Relaxed point defects in AgTlCd2Se2S2 (Fmm2)

Each is one defect in a periodic cell, named by the atoms that it adds and removes. Nearby atoms may have rearranged, and its site needn't be the most stable one. Unless it was free, the lattice is the bulk crystal's, which may come from another functional.

One Ag vacancy (Ag7Cd16S16Se16Tl8), relaxed in r2SCAN:
63
Lattice="-8.524 8.5485 0 -8.524 -8.5485 0 25.5721 0 11.9472" pbc="T T T"
Tl -8.524 -4.33 0.072
Tl -8.524 4.33 0.072
Tl -12.882 0 0.162
Tl -4.166 0 0.162
Se -1.888 0 1.481
Se 1.888 0 1.481
Se -6.334 -4.28 1.605
Se -2.19 -4.268 1.605
Se -10.614 0 1.58
Se -6.434 0 1.58
Se -6.334 4.28 1.605
Se -2.19 4.268 1.605
Cd -2.125 -2.059 3.11
Cd 2.125 -2.059 3.11
Cd -2.125 2.059 3.11
Cd 2.125 2.059 3.11
Cd -2.13 -6.413 3.161
Cd -6.394 -2.135 3.161
Cd -6.394 2.135 3.161
Cd -2.13 6.413 3.161
S 0 -6.451 4.58
S -4.248 -2.164 4.557
S 4.248 -2.164 4.557
S 0 -2.102 4.566
S 0 2.102 4.566
S -4.248 2.164 4.557
S 4.248 2.164 4.557
S 0 6.451 4.58
Ag 0 -4.267 5.867
Ag -4.269 0 5.868
Ag 4.269 0 5.868
Ag 0 4.267 5.867
Tl 4.262 -4.274 6.075
Tl 0 0 6.079
Tl 8.524 0 6.117
Tl 4.262 4.274 6.075
Se 6.463 -4.266 7.576
Se 10.585 -4.266 7.576
Se 2.204 0 7.574
Se 6.314 0 7.59
Se 10.734 0 7.59
Se 14.844 0 7.574
Se 6.463 4.266 7.576
Se 10.585 4.266 7.576
Cd 10.663 -6.409 9.155
Cd 6.447 -2.137 9.194
Cd 10.601 -2.137 9.194
Cd 14.909 -2.14 9.155
Cd 6.447 2.137 9.194
Cd 10.601 2.137 9.194
Cd 14.909 2.14 9.155
Cd 10.663 6.409 9.155
S 12.795 -6.448 10.557
S 17.048 -2.174 10.556
S 8.524 -2.099 10.627
S 12.777 -2.1 10.557
S 8.524 2.099 10.627
S 12.777 2.1 10.557
S 17.048 2.174 10.556
S 12.795 6.448 10.557
Ag 17.048 0 11.849
Ag 12.786 -4.274 11.862
Ag 12.786 4.274 11.862
